Relaxed surfaces of Ti3Ta2C4 (C2/m)

Miller indices refer to the conventional cell with roughly a = 10.3 Å, b = 3.1 Å, c = 7.5 Å, beta = 119.6°. A slab's termination, or an adsorbate's site, needn't be the most stable one. Unless it was free, the lattice is the bulk crystal's, which may come from another functional.

A (001) slab (8 C, 4 Ta and 6 Ti atoms), relaxed in r2SCAN:
18
Lattice="3.1038 0 0 -1.5519 5.182 0 0 0 26.4374" pbc="T T F"
Ti 0 4.738 7.532
C 0 0.88 7.908
Ta 1.552 2.252 8.652
C 0 3.746 9.3
Ti 1.552 5.146 9.992
C 1.552 1.414 10.597
Ta 0 2.859 11.233
C 1.552 4.263 11.938
Ti 1.552 0.404 12.485
Ti 1.552 3.574 13.952
C 0 4.897 14.5
Ta 0 1.119 15.204
C 1.552 2.564 15.841
Ti 0 4.014 16.445
C 0 0.232 17.138
Ta 1.552 1.726 17.786
C 0 3.098 18.53
Ti 1.552 4.422 18.906

A (001) slab with CO added as an adsorbate (17 C, 1 O, 8 Ta and 12 Ti atoms), relaxed in r2SCAN with the first 24 atoms held:
38
Lattice="1.5519 5.182 0 -6.2077 0 0 0 0 26.4374" pbc="T T F"
Ti -3.104 4.738 6.282
Ti 0 4.738 6.282
C -3.104 0.88 6.658
C 0 0.88 6.658
Ta -4.656 2.252 7.402
Ta -1.552 2.252 7.402
C -3.104 3.746 8.05
C 0 3.746 8.05
Ti -4.656 5.146 8.742
Ti -1.552 5.146 8.742
C -4.656 1.414 9.347
C -1.552 1.414 9.347
Ta -3.104 2.859 9.983
Ta 0 2.859 9.983
C -4.656 4.263 10.688
C -1.552 4.263 10.688
Ti -4.656 0.404 11.235
Ti -1.552 0.404 11.235
Ti -4.656 3.574 12.702
Ti -1.552 3.574 12.702
C -3.104 4.897 13.25
C 0 4.897 13.25
Ta -3.104 1.119 13.954
Ta 0 1.119 13.954
C -4.662 2.563 14.526
C -1.548 2.562 14.587
Ti -3.127 3.982 15.176
Ti 0.03 3.973 15.235
C -3.103 0.219 15.878
C -0.007 0.198 15.893
Ta -1.543 1.736 16.481
Ta -4.669 1.576 16.713
C -3.082 3.065 17.16
C -0.042 3.104 17.278
Ti -4.576 4.372 17.743
Ti -1.638 4.391 17.714
C -4.663 0.627 18.466
O -3.099 4.811 19.291
